Relaxed structures: amorphous SiO2/HfO2 with an oxide layer of 75% Ba and 25% Be

Each slab has the added oxide between SiO2 below and HfO2 above. Learned potentials melted, quenched and relaxed it. DFT then relaxed only its middle, for up to 12 steps.

A slab (Ba6Be2Hf24O104Si24), relaxed in r2SCAN:
160
Lattice="10.5 0 0 0 10.5 0 0 0 29" pbc="T T F"
O 2.17 0.05 5.2
O 4.675 0.869 5.225
O 9.89 1.242 5.159
O 7.197 1.579 5.402
O 4.207 8.718 5.561
O 5.341 3.475 5.68
Si 3.661 10.243 5.829
Si 0.76 0.581 5.852
Si 5.706 1.906 5.944
O 4.379 6.017 5.939
O 2.787 3.875 6.041
Si 8.631 1.666 6.152
Si 4.265 4.461 6.394
Si 4.683 7.5 6.551
O 0.191 9.733 6.559
O 8.65 3.185 6.741
O 0.354 4.46 6.71
O 1.183 1.843 6.777
O 6.298 7.531 6.813
Si 1.56 3.396 6.989
O 8.454 5.859 7.116
Si 9.352 4.511 7.345
O 8.646 0.603 7.394
O 3.704 10.429 7.455
O 5.608 1.663 7.562
Si 7.62 7.162 7.7
O 8.622 8.437 7.697
Si 9.533 9.768 7.701
O 3.813 7.754 7.907
O 4.452 4.374 8.018
Si 4.726 0.668 8.485
O 2.054 3.38 8.534
O 9.582 4.357 8.941
Si 3.244 4.355 9.118
O 2.641 5.849 9.207
O 7.19 6.752 9.173
O 10.058 9.587 9.23
O 5.715 10.201 9.329
Si 3.554 7.174 9.39
O 3.825 1.445 9.582
O 10.185 6.826 9.589
O 4.943 6.867 10.07
Si 9.993 5.322 10.196
Si 9.702 8.279 10.181
O 2.703 8.182 10.321
O 3.896 4.035 10.567
Si 6.503 7.247 10.57
O 8.267 8.126 10.879
Si 5.949 10.151 10.933
O 2.026 0.047 10.963
Si 3.318 0.978 11.043
O 0.784 4.833 11.077
O 7.276 0.485 11.359
O 8.907 5.363 11.395
O 0.291 8.581 11.39
O 5.961 8.619 11.382
Si 1.861 8.998 11.397
O 4.628 0.242 11.724
O 6.507 6.135 11.772
O 2.944 2.179 12.032
Si 3.671 3.637 12.11
Si 7.752 5.408 12.51
Si 0.978 4.611 12.694
Si 7.737 0.552 12.928
O 2.637 4.616 12.902
O 0.446 3.114 13.04
O 7.498 3.914 13.033
O 2.279 8.823 12.951
Be 6.358 2.946 13.107
O 4.936 3.45 13.055
O 9.259 1.081 13.231
O 6.674 1.547 13.67
O 0.516 5.729 13.739
Ba 9.721 8.071 13.703
O 7.578 9.63 13.66
Si 0.093 1.794 13.905
O 7.934 6.311 13.851
O 1.3 0.712 13.964
Ba 5.71 7.895 13.981
Be 1.876 9.784 14.089
Ba 4.12 1.168 14.974
O 10.239 2.34 15.428
Ba 2.47 6.297 15.415
O 2.336 9.249 15.458
Ba 7.453 4.557 15.67
O 9.939 9.507 15.854
Ba 7.8 0.414 15.966
O 5.211 6.112 15.986
O 5.458 9.598 16.089
O 5.829 2.535 16.325
Hf 1.009 9.563 16.875
O 1.697 1.054 17.21
Hf 0.289 2.566 17.384
O 1.211 4.546 17.449
O 1.119 7.514 17.515
O 8.883 7.281 17.612
O 9.455 1.141 17.826
O 9.21 4.199 17.762
O 3.822 4.304 17.787
O 3.73 7.795 17.754
Hf 4.981 6.084 17.92
O 4.292 0.844 17.981
Hf 5.136 9.38 17.985
Hf 5.213 2.764 18.134
Hf 10.374 5.996 18.16
O 6.387 4.659 18.362
O 7.049 9.925 18.515
O 6.148 7.57 18.685
O 1.511 9.633 18.999
O 6.876 2.276 19.149
Hf 2.633 0.858 19.214
O 1.404 2.566 19.216
Hf 8.016 7.954 19.215
Hf 2.464 4.321 19.32
Hf 2.442 7.813 19.325
Hf 8.313 0.788 19.39
Hf 8.015 4.072 19.391
O 1.24 6.048 19.649
O 3.871 2.633 19.832
O 8.947 6.006 19.796
O 3.815 6.051 19.772
O 3.903 9.498 19.809
O 9.25 2.581 19.936
O 9.192 9.494 19.868
O 2.684 0.8 21.478
O 7.935 0.797 21.471
O 2.694 4.293 21.477
O 7.945 4.286 21.473
O 2.686 7.802 21.481
O 7.938 7.796 21.474
O 5.212 0.795 21.674
O 10.463 0.797 21.672
O 5.221 4.295 21.665
O 10.472 4.294 21.665
O 5.213 7.797 21.675
O 10.465 7.796 21.672
Hf 4.1 2.547 21.96
Hf 9.35 2.546 21.957
Hf 4.104 6.044 21.962
Hf 9.356 6.042 21.956
Hf 4.098 9.548 21.966
Hf 9.35 9.547 21.958
Hf 1.433 0.797 23.062
Hf 6.685 0.795 23.058
Hf 1.437 4.294 23.059
Hf 6.689 4.291 23.056
Hf 1.435 7.796 23.063
Hf 6.688 7.794 23.059
O 2.728 2.547 23.435
O 7.979 2.541 23.431
O 2.732 6.045 23.43
O 7.983 6.041 23.424
O 7.979 9.546 23.429
O 2.727 9.552 23.438
O 0.286 2.55 23.487
O 5.538 2.548 23.486
O 0.292 6.044 23.485
O 5.544 6.043 23.486
O 0.286 9.547 23.485
O 5.539 9.546 23.488

A slab (Ba6Be2Hf24O104Si24), relaxed in r2SCAN:
160
Lattice="10.5 0 0 0 10.5 0 0 0 29" pbc="T T F"
O 2.688 8.373 5.155
O 5.634 8.903 5.194
O 8.114 7.74 5.252
O 8.917 5.226 5.487
O 0.233 7.231 5.476
O 9.83 2.774 5.699
O 2.514 5.866 5.824
O 7.098 3.295 5.903
Si 9.237 6.753 5.915
Si 4.132 8.754 5.856
O 1.936 1.716 5.975
Si 1.753 7.309 6.002
Si 7.04 8.724 5.998
O 4.945 4.82 6.145
O 4.581 2.198 6.164
Si 8.638 3.799 6.2
O 7.721 10.191 6.218
Si 0.407 1.832 6.526
O 3.812 10.216 6.464
O 10.269 0.332 6.571
Si 5.612 3.394 6.568
Si 3.354 1.25 6.676
Si 3.883 5.871 6.72
O 4.424 7.41 6.744
Si 8.854 0.055 7.33
O 9.16 6.843 7.537
O 6.888 8.104 7.52
O 1.863 7.658 7.621
O 8.757 3.938 7.827
O 0.353 2.418 8.065
O 3.043 1.366 8.244
O 8.46 1.379 8.18
O 5.71 3.415 8.172
O 3.432 5.638 8.275
Si 8.254 7.881 8.392
O 9.001 9.326 8.375
Si 9.342 2.672 8.658
Si 2.546 6.866 8.899
O 3.699 7.91 9.499
Si 3.426 1.115 9.772
Si 5.424 3.377 9.751
O 8.077 7.244 9.832
O 4.492 10.419 9.881
O 1.56 6.456 10.066
O 4.059 2.578 10.157
O 9.394 2.889 10.217
O 5.24 4.852 10.424
Si 4.493 8.896 10.475
O 6.552 2.592 10.605
O 2.127 0.892 10.697
O 6.037 8.515 10.756
Ba 2.207 4.306 11.232
Si 7.358 7.693 11.226
Si 9.642 2.764 11.816
Si 5.621 5.344 11.949
O 6.904 6.292 11.942
O 3.768 8.95 11.904
O 10.46 1.344 12.08
O 8.405 8.443 12.139
Si 6.603 2.566 12.242
Si 1.579 1.051 12.257
O 10.343 4.077 12.324
O 8.199 2.509 12.548
O 4.327 6.095 12.535
Ba 0.311 7.382 12.497
O 5.931 3.966 12.781
O 5.926 1.33 12.977
O 2.329 2.248 12.951
O 1.759 10.082 13.003
Si 3.229 9.377 13.355
O 2.017 5.567 13.501
Ba 8.253 10.49 13.651
Si 3.362 6.322 13.883
O 2.944 7.931 14.08
O 4.177 10.315 14.203
Be 5.464 0.6 14.297
Ba 10.266 4.246 14.945
O 10.057 6.792 15.021
O 9.596 1.712 15.077
Ba 3.646 2.734 15.089
O 4.234 5.812 15.124
O 10.098 9.336 15.144
O 6.31 0.853 15.539
O 7.725 8.066 15.716
Si 9.348 7.993 15.779
Hf 10.427 0.486 16.226
O 1.874 0.965 16.158
O 1.872 4.063 16.157
Be 4.616 5.853 16.58
O 5.997 5.96 17.279
Hf 6.981 1.013 17.406
O 9.572 8.114 17.427
O 8.831 0.159 17.462
Ba 1.876 7.843 17.456
O 5.967 2.902 17.57
O 3.518 5.803 17.685
Hf 7.252 7.681 17.7
O 3.492 2.579 17.824
O 8.467 2.784 17.787
O 6.431 9.556 17.824
O 3.635 9.778 17.838
O 8.427 5.95 17.867
Hf 2.124 4.181 18.035
Hf 2.414 0.851 18.096
Hf 7.213 4.383 18.201
O 0.747 10.277 18.256
O 0.676 5.441 18.45
O 0.954 2.508 18.648
Hf 9.669 9.515 19.24
O 5.907 0.963 19.27
O 5.845 7.669 19.252
Hf 4.905 9.549 19.32
Hf 9.645 2.59 19.388
Hf 4.782 2.653 19.384
Hf 4.553 6.161 19.439
Hf 9.77 6.38 19.394
O 0.428 7.972 19.635
O 5.893 4.462 19.674
O 8.338 7.973 19.699
O 3.425 7.832 19.847
O 3.406 0.948 19.906
O 8.845 0.859 19.915
O 3.305 4.351 19.86
O 8.697 4.372 19.855
O 4.519 2.648 21.506
O 9.77 2.64 21.509
O 4.525 6.14 21.507
O 9.774 6.143 21.506
O 4.524 9.638 21.509
O 9.773 9.64 21.508
O 1.994 2.641 21.704
O 7.244 2.642 21.703
O 2 6.143 21.698
O 7.249 6.143 21.706
O 1.997 9.642 21.704
O 7.247 9.64 21.7
Hf 3.11 0.892 21.993
Hf 8.361 0.892 21.992
Hf 3.113 4.392 21.99
Hf 8.361 4.392 21.992
Hf 3.116 7.893 21.992
Hf 8.366 7.892 21.993
Hf 0.524 2.64 23.092
Hf 5.773 2.642 23.09
Hf 0.531 6.141 23.088
Hf 5.778 6.141 23.092
Hf 0.528 9.639 23.092
Hf 5.781 9.64 23.09
O 1.674 0.89 23.519
O 4.484 0.897 23.461
O 6.924 0.89 23.515
O 9.733 0.892 23.465
O 1.674 4.392 23.514
O 4.481 4.395 23.467
O 6.923 4.39 23.517
O 9.734 4.394 23.463
O 1.681 7.89 23.515
O 4.489 7.891 23.466
O 6.93 7.893 23.518
O 9.74 7.893 23.466

A slab (Ba6Be2Hf24O104Si24), relaxed in r2SCAN:
160
Lattice="10.5 0 0 0 10.5 0 0 0 29" pbc="T T F"
O 8.064 9.692 5.067
O 6.904 7.275 5.309
O 8.141 2.042 5.509
O 1.685 6.778 5.579
O 9.667 7.594 5.583
O 1.143 9.414 5.572
O 4.306 6.373 5.705
Si 8.178 8.204 5.773
O 1.596 1.596 5.886
O 2.412 4.269 5.947
Si 8.206 0.493 6.062
Si 0.683 7.931 6.106
Si 2.838 5.842 6.232
O 10.346 3.455 6.261
Si 5.647 7.048 6.361
Si 0.858 0.258 6.454
Si 1.409 3.101 6.519
O 9.749 0.4 6.577
Si 8.802 3.103 6.585
O 8.108 4.556 6.76
O 5.395 8.51 7.09
O 6.993 0.261 7.157
O 7.948 8.412 7.393
O 6.148 6.028 7.509
O 0.767 7.976 7.737
O 2.857 6.079 7.826
Si 6.639 9.309 7.826
O 8.52 2.298 7.982
O 1.36 10.481 7.977
O 1.627 2.932 8.106
Si 7.375 5.182 8.078
O 4.042 3.773 8.553
Si 0.899 9.18 8.828
O 8.319 6.173 8.916
O 6.852 3.969 9.011
Si 3.665 5.28 9.079
Si 2.757 2.974 9.254
O 6.346 9.736 9.309
Si 8.105 2.994 9.424
O 9.957 9.339 9.669
O 4.803 5.989 9.997
O 2.677 1.804 10.248
O 9.156 4.09 10.18
O 2.527 4.496 10.18
O 1.55 8.457 10.176
O 7.781 1.812 10.409
Si 8.716 5.695 10.405
Si 6.288 9.347 10.849
O 9.817 6.774 10.934
O 6.642 7.785 10.861
Si 0.001 8.333 10.934
Si 5.91 6.397 11.191
O 7.309 5.503 11.315
O 4.787 9.563 11.332
Ba 0.696 1.103 11.79
O 7.317 10.182 11.767
Si 7.407 1.328 11.933
Si 2.448 4.318 11.954
O 5.894 1.892 12.184
O 2.568 5.915 12.225
O 10.429 9.043 12.338
O 1.118 3.628 12.444
O 3.761 3.463 12.47
O 5.069 6.538 12.565
O 3.448 0.751 12.754
Si 4.177 9.768 12.813
O 8.606 1.677 12.898
Si 4.502 2.071 13.022
O 3.156 8.489 12.954
Si 3.515 6.868 13.148
Ba 9.02 4.341 13.743
O 5.267 9.782 13.991
Ba 8.747 9.517 14.489
O 4.73 2.046 14.582
O 8.327 6.805 14.56
O 3.394 6.555 14.669
O 7.244 3.879 15.476
Ba 5.914 6.188 15.477
Be 9.397 6.652 15.622
Ba 2.496 2.845 15.69
O 0.021 0.907 15.814
Ba 2.158 8.668 15.799
Hf 5.216 0.117 15.9
O 10.014 5.175 15.942
O 6.988 1.207 16.01
O 10.102 7.974 16.145
O 3.425 0.516 16.348
O 4.805 8.597 16.407
Si 7.303 2.702 16.527
O 4.154 4.476 16.635
O 8.756 2.752 17.388
Hf 10.134 1.043 17.637
Hf 9.906 4.735 17.839
O 8.554 6.474 17.828
O 8.836 9.942 17.828
O 0.807 3.017 17.937
O 6.357 3.02 17.894
O 0.882 9.799 17.978
O 6.151 10.04 17.99
O 0.657 6.37 18.106
Hf 9.873 8.155 18.14
O 5.688 6.41 18.233
Hf 4.786 4.356 18.39
Hf 4.881 8.464 18.391
O 2.984 7.918 18.837
O 3.819 2.454 18.95
O 3.89 10.269 19.231
Be 4.631 1.14 19.281
O 3.146 4.872 19.42
O 8.554 4.59 19.455
Hf 7.326 6.402 19.502
Hf 7.498 10.028 19.484
O 8.636 1.243 19.638
Hf 7.509 2.88 19.638
Hf 1.976 3.043 19.602
Hf 1.881 6.397 19.636
Hf 2.015 9.8 19.603
O 8.475 8.188 19.673
O 1.146 1.164 19.963
O 6.001 1.243 20.07
O 0.73 4.648 20.1
O 6.1 4.602 20.105
O 0.74 8.175 20.087
O 6.03 8.228 20.077
O 1.993 2.931 21.725
O 7.248 2.927 21.733
O 1.997 6.426 21.725
O 7.248 6.421 21.73
O 1.993 9.924 21.724
O 7.242 9.93 21.732
O 4.718 2.927 21.918
O 9.969 2.931 21.929
O 4.721 6.427 21.926
O 9.97 6.43 21.922
O 4.717 9.929 21.927
O 9.963 9.927 21.916
Hf 0.579 1.177 22.205
Hf 5.833 1.179 22.216
Hf 0.584 4.681 22.21
Hf 5.835 4.676 22.213
Hf 0.583 8.18 22.206
Hf 5.831 8.178 22.213
Hf 3.245 2.926 23.309
Hf 8.497 2.928 23.32
Hf 3.245 6.426 23.312
Hf 8.498 6.427 23.314
Hf 3.242 9.927 23.311
Hf 8.496 9.926 23.313
O 1.946 1.177 23.677
O 4.387 1.181 23.737
O 7.199 1.181 23.692
O 9.641 1.172 23.733
O 1.947 4.682 23.687
O 4.389 4.673 23.732
O 7.2 4.677 23.691
O 9.643 4.682 23.738
O 1.95 8.179 23.681
O 4.391 8.176 23.737
O 7.202 8.176 23.683
O 9.644 8.179 23.734

A slab (Ba6Be2Hf24O104Si24), relaxed in r2SCAN:
160
Lattice="10.5 0 0 0 10.5 0 0 0 29" pbc="T T F"
O 3.106 8.949 5.087
O 0.48 10.253 5.116
O 5.95 8.423 5.239
O 4.925 0.256 5.568
O 8.492 9.428 5.675
O 8.967 1.576 5.817
Si 4.584 9.181 5.765
Si 1.683 9.349 5.81
O 7.892 6.78 5.913
Si 9.61 0.079 5.995
Si 7.364 8.308 6.083
O 0.907 7.991 6.204
O 6.48 2.259 6.331
O 8.209 4.13 6.507
O 10.202 5.732 6.626
Si 8.014 2.541 6.739
Si 5.309 1.259 6.772
Si 8.597 5.654 6.857
O 3.987 2.076 7.14
O 2.145 10.183 7.122
Si 0.682 6.831 7.282
O 4.511 8.769 7.359
O 10.131 0.107 7.552
O 2.105 6.207 7.654
O 7.072 8.589 7.666
O 5.833 0.377 8.035
Si 1.116 0.447 8.115
O 1.533 2.036 8.1
O 8.243 2.182 8.311
Si 3.064 2.583 8.338
Si 5.747 9.278 8.305
O 3.358 4.165 8.406
O 8.265 6.064 8.407
O 0.012 7.313 8.687
Si 2.675 5.5 8.973
O 1.209 4.798 9.399
Si 9.243 6.776 9.541
O 1.17 0.13 9.735
O 3.569 1.919 9.693
O 5.756 8.819 9.843
Si 8.512 2.311 9.882
O 9.257 3.703 10.225
O 8.309 7.904 10.237
O 3.25 6.239 10.287
O 9.391 1.051 10.35
Si 0.302 4.368 10.659
Si 0.426 1.138 10.804
O 7.149 2.146 10.802
O 9.844 5.916 10.792
Si 6.971 8.559 10.932
O 0.862 2.692 10.972
Ba 6.663 5.055 11.312
O 7.425 10.015 11.475
Si 3.016 5.383 11.719
O 4.165 4.304 11.829
O 1.418 4.99 11.878
Si 7.017 1.002 11.997
Ba 3.425 1.91 12.025
O 6.446 7.633 12.113
O 0.639 0.396 12.263
O 5.612 0.899 12.727
Ba 0.732 7.75 12.862
O 3.244 6.463 12.962
O 8.151 1.329 13.113
O 8.04 4.386 13.141
Si 0.785 0.817 13.864
O 0.943 2.456 13.85
Ba 5.873 9.208 14.179
O 2.458 4.446 14.476
Si 3.281 5.851 14.505
O 1.96 10.449 14.451
Si 8.607 4.232 14.573
O 9.928 0.499 14.735
Si 8.464 1.246 14.688
O 10.225 4.746 14.734
Si 1.047 3.725 14.864
O 4.755 5.555 15.13
O 10.314 7.765 15.087
O 8.632 2.755 15.264
O 2.456 6.95 15.32
O 7.383 0.47 15.577
O 7.86 5.205 15.668
O 7.552 7.726 15.928
Hf 9.278 6.704 16.234
O 4.672 7.988 16.305
O 1.177 3.231 16.362
Hf 6.111 6.415 16.414
Be 3.207 7.494 16.491
Ba 0.857 9.672 16.855
Be 7.306 0.691 17.149
Ba 4.145 3.283 17.358
O 6.775 2.106 17.752
O 8.817 0.082 17.878
O 6.289 4.996 17.907
O 9.569 5.189 17.933
O 2.722 7.839 17.891
O 9.51 7.802 17.902
O 3.188 10.482 17.922
O 2.433 5.188 18.013
O 6.228 10.149 18.002
O 6.215 7.536 18.189
Hf 0.859 3.927 18.259
Hf 4.434 8.904 18.345
Hf 7.953 3.593 18.54
Hf 7.836 8.799 18.536
O 9.746 2.619 18.552
O 2.006 2.479 18.843
O 4.512 2.102 19.571
Hf 2.61 6.398 19.611
Hf 2.789 0.907 19.651
Hf 9.466 0.949 19.652
Hf 6.121 1.052 19.659
Hf 6.015 6.129 19.741
Hf 9.747 6.438 19.713
O 4.358 7.48 19.818
O 0.81 0.104 19.911
O 0.901 7.433 19.883
O 7.963 7.43 19.988
O 7.781 2.219 20.059
O 0.751 4.861 20.109
O 7.807 4.865 20.102
O 4.397 4.984 20.121
O 4.506 10.086 20.125
O 7.883 10.091 20.151
O 2.621 0.8 21.78
O 6.122 0.8 21.784
O 9.622 0.801 21.783
O 6.122 6.048 21.787
O 2.623 6.052 21.789
O 9.626 6.052 21.786
O 2.626 3.525 21.979
O 6.124 3.521 21.98
O 9.625 3.525 21.983
O 2.625 8.773 21.982
O 6.125 8.771 21.978
O 9.624 8.773 21.98
Hf 0.875 4.64 22.271
Hf 4.375 4.638 22.269
Hf 7.875 4.637 22.268
Hf 0.873 9.888 22.265
Hf 4.376 9.886 22.264
Hf 7.876 9.888 22.267
Hf 2.624 2.05 23.366
Hf 6.124 2.049 23.37
Hf 9.624 2.05 23.369
Hf 2.623 7.302 23.374
Hf 6.124 7.3 23.37
Hf 9.624 7.301 23.371
O 0.874 0.755 23.736
O 4.374 0.754 23.734
O 7.875 0.754 23.741
O 0.873 6.006 23.745
O 4.376 6.005 23.742
O 7.875 6.005 23.74
O 0.877 3.195 23.793
O 4.374 3.196 23.794
O 7.873 3.195 23.795
O 0.873 8.448 23.793
O 4.375 8.447 23.794
O 7.872 8.446 23.794

A slab (Ba6Be2Hf24O104Si24), relaxed in r2SCAN:
160
Lattice="10.5 0 0 0 10.5 0 0 0 29" pbc="T T F"
O 5.563 3.87 5.092
O 8.309 4.967 5.106
O 2.836 3.386 5.326
O 0.028 6.51 5.365
O 0.514 9.245 5.481
O 0.252 3.848 5.589
O 1.137 1.319 5.784
Si 7.028 4.199 5.793
Si 9.777 5.136 5.828
O 6.629 0.207 5.986
O 9.182 0.542 6.005
O 7.637 2.713 6.002
Si 4.324 3.213 5.968
O 4.456 1.588 6.096
Si 1.472 2.885 6.062
O 4.326 9.26 6.145
Si 0.607 7.782 6.195
Si 0.201 0.11 6.316
Si 5.103 0.162 6.538
Si 7.81 1.194 6.502
O 2.194 7.564 6.514
O 6.644 5.121 7.089
Si 3.623 8.075 7.084
O 4.559 6.758 7.298
O 4.365 4.037 7.39
O 9.522 5.233 7.415
O 10.154 7.907 7.519
O 1.792 2.909 7.654
Si 5.218 5.362 7.857
O 0.399 10.289 7.938
O 5.194 0.178 8.146
O 7.838 1.337 8.103
O 3.38 8.829 8.51
Si 10.381 8.952 8.751
Si 9.45 4.607 8.911
Si 1.707 3.85 8.969
O 8.044 3.84 9.008
O 1.741 5.52 9.03
Si 7.313 2.38 9.31
O 5.649 2.569 9.342
Si 4.272 9.954 9.295
O 0.14 3.567 9.378
O 5.573 5.477 9.412
O 9.004 9.169 9.558
O 0.899 8.093 9.714
O 2.992 3.373 9.792
O 3.652 0.822 9.911
O 9.787 5.892 9.91
Si 0.832 6.482 10.027
Si 4.217 2.353 10.12
O 7.352 7.21 10.547
O 4.873 9.024 10.502
O 7.708 2.106 10.834
Si 6.337 5.936 10.768
Si 8.239 8.571 10.885
O 7.284 9.807 11.373
O 6.998 4.727 11.627
O 1.272 6.3 11.575
O 5.091 6.536 11.642
O 4.368 2.638 11.719
Si 4.648 8.085 11.82
Be 7.282 3.146 11.869
O 9.288 8.285 12.042
O 3.096 8.138 12.231
O 2.408 0.802 12.392
O 5.093 0.458 12.555
Si 6.37 10.041 12.68
Si 3.798 1.44 12.75
Si 2.14 6.948 12.856
O 5.69 8.574 13.021
Ba 0.377 10.242 12.954
Ba 9.39 6.069 13.154
O 7.202 2.723 13.352
O 2.984 5.795 13.543
O 7.274 0.04 13.944
O 1.058 7.63 13.854
Ba 5.107 4.39 14.033
O 3.845 2.101 14.207
Si 7.586 1.609 14.447
O 9.2 1.595 14.704
Be 2.871 2.431 15.351
O 8.677 7.064 15.52
O 1.432 1.917 15.56
O 10.128 4.434 15.667
O 6.779 1.802 15.836
Ba 2.08 5.951 15.92
O 6.951 4.609 16.048
Ba 6.418 8.535 16.111
Hf 10.214 2.398 16.234
O 3.473 3.565 16.212
O 3.964 7.736 16.506
Hf 8.653 5.422 16.585
Ba 0.198 9.002 16.666
Hf 6.58 2.978 17.445
O 9.859 0.866 17.48
O 8.648 3.498 17.676
O 2.193 10.03 17.862
O 5.325 4.514 18.085
O 1.96 4.81 18.082
O 5.299 9.626 18.073
Hf 3.439 3.455 18.213
Hf 3.522 8.55 18.185
O 8.728 8.998 18.184
O 4.905 1.959 18.321
O 1.571 7.489 18.362
O 9.02 6.089 18.512
O 7.257 1.591 18.894
O 2.098 2.21 18.884
O 6.584 7.215 18.994
Hf 8.982 0.557 19.311
Hf 5.592 0.423 19.471
O 3.845 7.056 19.548
Hf 8.326 7.748 19.539
Hf 1.848 0.469 19.566
Hf 9.089 4.037 19.605
Hf 5.418 5.732 19.648
Hf 1.967 6 19.603
O 9.874 2.259 19.759
O 3.64 4.586 20.11
O 7.172 4.573 20.146
O 0.121 9.975 20.089
O 3.665 10.129 20.09
O 0.261 4.91 20.198
O 7.302 9.786 20.154
O 1.922 0.72 21.756
O 5.427 0.718 21.756
O 8.925 0.722 21.757
O 1.931 5.971 21.77
O 5.43 5.97 21.77
O 8.932 5.975 21.776
O 1.926 3.444 21.961
O 5.429 3.443 21.958
O 8.928 3.447 21.965
O 1.931 8.691 21.953
O 5.429 8.689 21.954
O 8.929 8.693 21.962
Hf 3.678 4.559 22.25
Hf 0.18 9.809 22.238
Hf 3.679 9.807 22.236
Hf 7.178 9.806 22.24
Hf 0.179 4.561 22.257
Hf 7.178 4.561 22.255
Hf 1.925 1.969 23.344
Hf 5.427 1.969 23.343
Hf 8.925 1.969 23.346
Hf 1.932 7.224 23.351
Hf 5.429 7.223 23.352
Hf 8.931 7.226 23.358
O 0.174 0.674 23.713
O 3.677 0.676 23.708
O 7.175 0.674 23.712
O 0.187 5.928 23.733
O 3.682 5.927 23.725
O 7.179 5.928 23.73
O 0.176 3.115 23.779
O 3.676 3.116 23.773
O 7.175 3.116 23.777
O 0.183 8.372 23.772
O 3.68 8.372 23.772
O 7.178 8.37 23.773

A slab (Ba6Be2Hf24O104Si24), relaxed in r2SCAN:
160
Lattice="10.5 0 0 0 10.5 0 0 0 29" pbc="T T F"
O 8.124 0.929 5.169
O 7.974 6.078 5.313
O 0.269 1.223 5.441
O 9.106 3.44 5.369
O 7.489 8.835 5.386
O 5.513 0.102 5.482
Si 9.298 1.867 5.807
Si 7.098 10.354 5.83
O 2.879 0.58 5.981
O 4.642 2.486 6.074
Si 8.251 4.642 6.091
O 5.643 7.14 6.106
Si 7.268 7.373 6.066
O 1.047 9.253 6.245
O 6.774 4.021 6.291
O 4.247 4.987 6.328
Si 1.318 0.357 6.361
Si 4.408 0.924 6.365
O 2.831 7.26 6.425
Si 4.265 6.544 6.748
Si 5.257 3.793 6.76
Si 1.547 7.996 7.152
O 7.22 0.104 7.442
O 9.171 1.807 7.427
O 0.276 7.023 7.434
O 9.016 5.047 7.48
O 8.074 7.434 7.5
O 1.049 0.831 7.898
O 4.71 0.629 7.955
Si 9.333 6.546 8.054
O 5.75 8.758 8.259
O 5.366 3.629 8.373
O 4.401 6.579 8.37
Si 6.03 10.327 8.496
Si 10.263 1.562 8.579
O 2.059 8.61 8.559
O 2.837 3.448 8.932
O 0.174 3.065 9.045
Si 5.047 7.722 9.36
Si 4.314 3.505 9.596
O 9.564 6.563 9.662
O 9.606 0.766 9.835
Si 1.483 3.609 9.828
O 6.249 0.081 10.058
Si 2.324 8.808 10.111
O 1.21 5.153 10.234
O 3.879 8.341 10.3
O 4.843 2.219 10.465
O 6.136 7.279 10.535
O 2.175 10.319 10.509
O 4.285 4.723 10.668
Si 0.341 6.434 10.756
O 1.28 7.779 10.858
O 1.783 2.604 11.014
Si 6.034 1.327 11.082
Be 2.116 1.141 11.163
O 7.563 1.921 11.156
Si 8.921 0.925 11.309
Ba 8.218 4.489 11.865
O 8.629 10.126 12.142
O 9.879 1.934 12.207
O 10.169 6.229 12.177
Si 6.042 7.31 12.191
Si 4.465 4.772 12.291
O 5.602 0.831 12.563
O 4.758 6.373 12.595
O 2.012 1.028 12.704
O 5.62 3.823 12.771
O 5.577 8.716 12.891
O 7.345 6.788 12.967
O 3.063 4.568 13.132
Si 0.639 1.767 13.239
Ba 9.54 8.288 13.593
Si 5.413 10.128 13.662
Be 3.033 1.041 13.8
O 0.805 3.313 13.777
O 7.822 3.541 14.237
O 3.865 10.321 14.181
Si 2.261 3.799 14.31
O 0.296 0.74 14.409
O 2.978 2.352 14.666
O 6.356 10.333 14.945
Ba 8.578 1.306 15.024
Ba 5.411 2.535 15.136
Ba 4.138 7.185 15.076
Hf 7.631 4.908 15.539
O 2.293 4.812 15.577
O 5.668 5.328 15.821
O 9.525 5.125 15.973
O 10.139 9.225 16.356
Ba 2.085 10.436 16.543
O 7.178 3.584 17.079
O 4.336 8.889 17.209
O 4.505 1.167 17.34
O 0.038 1.163 17.449
O 7.538 0.918 17.453
O 7.476 8.856 17.494
Hf 2.31 5.189 17.582
O 4 6.364 17.554
O 0.664 6.489 17.566
O 7.606 6.052 17.683
Hf 5.828 10.102 17.762
Hf 9.179 10.075 17.769
O 3.804 3.827 17.901
Hf 5.66 4.99 17.916
Hf 9.603 5.113 17.935
O 0.901 3.922 18.182
O 2.224 8.847 18.923
Hf 4.168 2.181 19.014
Hf 7.491 2.304 18.968
O 9.119 3.475 19.035
Hf 3.996 7.796 19.006
Hf 0.35 2.194 19.067
Hf 7.527 7.569 19.064
Hf 0.668 7.682 19.178
O 9.418 8.74 19.233
O 5.861 3.477 19.288
O 5.766 8.797 19.35
O 2.274 1.446 19.391
O 5.819 0.922 19.515
O 2.318 6.253 19.546
O 5.766 6.289 19.501
O 9.184 0.968 19.581
O 9.343 6.286 19.581
O 0.534 2.177 21.198
O 4.034 2.184 21.194
O 7.534 2.184 21.196
O 0.538 7.427 21.201
O 4.035 7.435 21.199
O 7.534 7.436 21.201
O 0.536 4.901 21.392
O 4.035 4.909 21.395
O 7.538 4.91 21.389
O 0.535 10.151 21.383
O 4.036 10.157 21.396
O 7.534 10.158 21.395
Hf 2.284 0.771 21.676
Hf 5.784 0.774 21.681
Hf 9.285 0.773 21.677
Hf 2.285 6.022 21.684
Hf 5.786 6.027 21.68
Hf 9.288 6.024 21.683
Hf 0.534 3.433 22.782
Hf 4.034 3.436 22.78
Hf 7.535 3.44 22.779
Hf 0.535 8.688 22.781
Hf 4.034 8.686 22.785
Hf 7.534 8.69 22.786
O 2.283 2.141 23.148
O 9.284 2.143 23.149
O 5.782 2.146 23.151
O 2.283 4.583 23.212
O 5.787 4.586 23.204
O 9.285 4.585 23.209
O 2.287 7.394 23.155
O 5.783 7.395 23.154
O 9.285 7.396 23.154
O 2.28 9.836 23.207
O 5.785 9.837 23.213
O 9.288 9.838 23.205
